Relaxed surfaces of BaNiH4 (Cmcm)

Miller indices refer to the conventional cell with roughly a = 5.3 Å, b = 11.0 Å, c = 4.8 Å. A slab's termination, or an adsorbate's site, needn't be the most stable one. Unless it was free, the lattice is the bulk crystal's, which may come from another functional.

A (010) slab (4 Ba, 16 H and 4 Ni atoms), relaxed in r2SCAN:
24
Lattice="4.8264 0 0 0 5.2796 0 0 0 25.4558" pbc="T T F"
H 0.29 0 8.57
H 2.124 0 8.57
Ni 3.62 0 8.577
H 3.62 1.505 8.56
H 3.62 3.775 8.56
Ba 1.207 2.64 8.832
Ba 3.62 0 11.255
H 1.207 1.308 11.263
H 1.207 3.972 11.263
H 2.771 2.64 11.882
H 4.468 2.64 11.882
Ni 1.207 2.64 12.144
Ni 3.62 2.64 13.311
H 0.358 2.64 13.574
H 2.055 2.64 13.574
Ba 1.207 0 14.201
H 3.62 1.308 14.192
H 3.62 3.972 14.192
Ba 3.62 2.64 16.624
Ni 1.207 0 16.879
H 2.703 0 16.886
H 4.537 0 16.886
H 1.207 1.505 16.896
H 1.207 3.775 16.896

A (010) slab (4 Ba, 16 H and 4 Ni atoms), relaxed in r2SCAN:
24
Lattice="4.8264 0 0 0 5.2796 0 0 0 24.2042" pbc="T T F"
Ba 3.62 0 8.069
H 1.207 1.148 8.395
H 1.207 4.132 8.395
H 2.735 2.64 8.52
H 4.504 2.64 8.52
Ni 1.207 2.64 8.903
Ni 3.62 2.64 9.982
H 0.341 2.64 10.354
H 2.072 2.64 10.354
H 3.62 1.202 10.668
H 3.62 4.078 10.668
Ba 1.207 0 10.986
Ba 3.62 2.64 13.218
H 1.207 1.438 13.536
H 1.207 3.841 13.536
H 2.754 0 13.85
H 4.485 0 13.85
Ni 1.207 0 14.222
Ni 3.62 0 15.302
H 0.322 0 15.685
H 2.091 0 15.685
H 3.62 1.492 15.809
H 3.62 3.788 15.809
Ba 1.207 2.64 16.135

A (111) slab (16 Ba, 64 H and 16 Ni atoms), relaxed in r2SCAN with the first 38 atoms held:
96
Lattice="7.7078 0 0 -1.953 10.552 0 0 0 28.9157" pbc="T T F"
Ni 6.862 3.839 12.325
Ni 2.032 9.115 12.325
H 2.536 3.379 12.523
H 0.684 4.461 12.476
H 5.414 8.655 12.523
H 3.561 9.737 12.476
Ba 0.917 0.604 12.617
Ba 3.794 5.88 12.617
Ba 4.533 1.707 13.367
Ba -0.297 6.983 13.367
H -0.064 3.126 13.508
H 5.791 4.208 13.461
H 2.814 8.402 13.508
H 0.961 9.484 13.461
Ni 1.465 3.748 13.659
Ni 4.343 9.024 13.659
H 1.613 5.231 14.25
H 4.49 10.507 14.25
H 1.002 2.545 14.701
H 2.64 3.394 14.666
H 3.879 7.821 14.701
H 5.517 8.67 14.666
H 2.029 0.707 15.117
H 4.906 5.983 15.117
Ni 2.177 2.191 15.708
Ni 5.054 7.467 15.708
H 5.558 1.731 15.906
H 3.706 2.813 15.859
H 0.728 7.007 15.906
H -1.125 8.089 15.859
Ba 6.817 4.232 16
Ba 1.986 9.508 16
Ba 7.555 0.059 16.75
Ba 2.725 5.335 16.75
H 1.106 2.559 16.844
H 3.983 7.835 16.844
H 2.958 1.478 16.891
H 5.836 6.754 16.891
H 3.437 4.444 8.222
H -1.394 9.721 8.222
H 0.9 1.295 8.329
H 3.779 6.57 8.329
H 5.435 5.205 8.907
H 0.604 10.481 8.906
Ba 5.66 2.49 9.12
H -0.259 5.171 9.144
Ba 0.829 7.767 9.121
H 2.618 10.447 9.143
Ni 1.026 0.148 9.313
Ni 3.904 5.423 9.313
Ba 1.534 3.411 10.033
Ba 4.411 8.687 10.034
H 7.487 0.679 10.063
H 2.658 5.955 10.063
Ni 3.477 0.271 10.245
H 3.904 4.244 10.233
Ni 6.355 5.547 10.246
H -0.928 9.52 10.232
H 1.991 0.864 10.369
H 4.869 6.14 10.37
H 3.782 1.786 10.604
H -1.048 7.061 10.604
H 5.889 4.249 11.131
H 1.057 9.527 11.134
H -0.36 5.174 11.417
H 2.52 10.448 11.414
H 6.699 2.387 11.682
H 1.87 7.664 11.68
Ni 4.498 2.075 17.042
Ni -0.348 7.367 17.054
H 4.615 3.537 17.749
H -0.229 8.842 17.742
H 3.956 0.781 18.052
H 5.64 1.591 18.114
H -0.907 6.131 18.055
H 0.762 6.888 18.134
H -0.023 4.162 18.597
H 2.883 9.402 18.572
Ni 5.095 0.353 18.996
H 1.72 5.05 19.101
Ni 0.183 5.697 19.084
Ba 2.236 2.574 19.247
H -0.125 1.497 19.333
Ba 4.852 7.613 19.349
H 3.819 5.059 19.927
H 4.288 10.266 19.916
Ni -0.002 0.226 20.136
Ba 5.849 3.302 20.128
Ni 2.498 5.868 20.132
H -0.949 5.822 20.191
Ba 0.905 8.889 20.209
H 4.251 0.935 20.275
H 1.032 6.329 20.34
H 1.353 0.602 20.682
H 5.923 9.461 20.892
H 2.931 6.998 21.118

A (112) slab (10 Ba, 40 H and 10 Ni atoms), relaxed in r2SCAN:
60
Lattice="6.0097 0 0 -1.3713 10.6433 0 0 0 27.0783" pbc="T T F"
H -0.675 10.454 7.944
H 4.964 0.816 8.774
Ba 1.042 8.697 8.9
Ni 4.164 10.019 8.893
H 4.361 8.478 8.998
Ba 1.129 2.273 9.35
H 0.391 5.304 9.332
H 3.95 2.447 9.525
H 2.308 6.55 9.621
H 2.502 4.69 9.736
H 3.006 10.013 9.909
Ni 4.132 1.003 10.212
H 2.63 0.442 10.315
Ni 1.498 5.574 10.408
H 0.352 6.598 10.889
H 5.513 0.897 11.022
H 1.143 4.331 11.198
Ba 4.489 4.413 11.261
H 0.807 8.615 11.53
H 3.939 1.652 11.605
Ba 3.813 8.5 11.743
H 2.1 6.179 11.75
H 0.727 2.25 12.137
Ni 0.72 7.231 12.333
Ni 5.356 1.538 12.522
H -0.586 6.412 12.779
Ba 2.364 0.199 13.105
H 4.069 2.424 13.108
H 5.609 0.067 13.162
H 1.941 7.04 13.482
H 0.378 8.131 13.596
H 4.092 4.46 13.916
H 5.631 2.103 13.97
Ba 1.327 4.328 13.973
H 2.905 8.758 14.299
Ni 4.344 2.99 14.556
Ni 1.599 7.94 14.746
H 2.964 2.277 14.941
Ba 4.515 6.671 15.336
H 0.219 8.992 15.328
H -0.248 2.875 15.473
H 1.512 6.555 15.549
Ba 5.211 0.114 15.817
H 2.547 0.196 15.881
H 4.187 3.63 16.056
H 1.967 8.572 16.189
Ni 0.821 9.597 16.671
H 1.061 4.085 16.763
Ni -0.442 3.525 16.866
H 5.323 5.158 17.169
H -0.183 10.481 17.342
H 0.011 8.621 17.457
H -0.259 2.08 17.554
Ba 2.561 2.254 17.728
H 1.929 9.867 17.747
H 3.968 6.693 18.08
Ni 4.165 5.152 18.185
Ba 1.278 6.473 18.178
H 4.736 3.711 18.304
H 2.994 4.716 19.134

A (001) slab (6 Ba, 24 H and 6 Ni atoms), relaxed in r2SCAN with the first 14 atoms held:
36
Lattice="5.2796 0 0 2.6398 5.3988 0 0 0 30.9904" pbc="T T F"
H 5.28 4.547 12.726
H 2.64 0.851 13.438
Ba 5.28 1.503 14.289
H 3.932 3.958 14.289
H 6.627 3.958 14.289
Ni 5.28 4.828 14.289
H 2.64 0.851 15.14
H 5.28 4.547 15.851
Ni 2.64 0.571 16.702
H 1.292 1.441 16.702
H 3.988 1.441 16.702
Ba 2.64 3.896 16.702
H 5.28 4.547 17.553
H 2.64 0.851 18.264
H 5.28 5.316 8.333
Ba 5.28 1.142 9.278
H 3.796 4.119 9.341
H 6.764 4.119 9.341
Ni 5.28 4.418 9.562
H 2.64 0.495 10.341
H 5.28 3.399 10.682
H 1.141 1.033 11.81
H 4.139 1.033 11.81
Ba 2.64 3.762 11.785
Ni 2.64 0.602 11.907
Ni 5.28 4.796 19.084
Ba 5.28 1.637 19.205
H 3.781 4.366 19.18
H 6.778 4.366 19.18
H 2.64 2 20.308
H 5.28 4.904 20.649
Ni 2.64 0.981 21.429
H 1.156 1.28 21.649
H 4.124 1.28 21.649
Ba 2.64 4.256 21.712
H 2.64 0.083 22.657
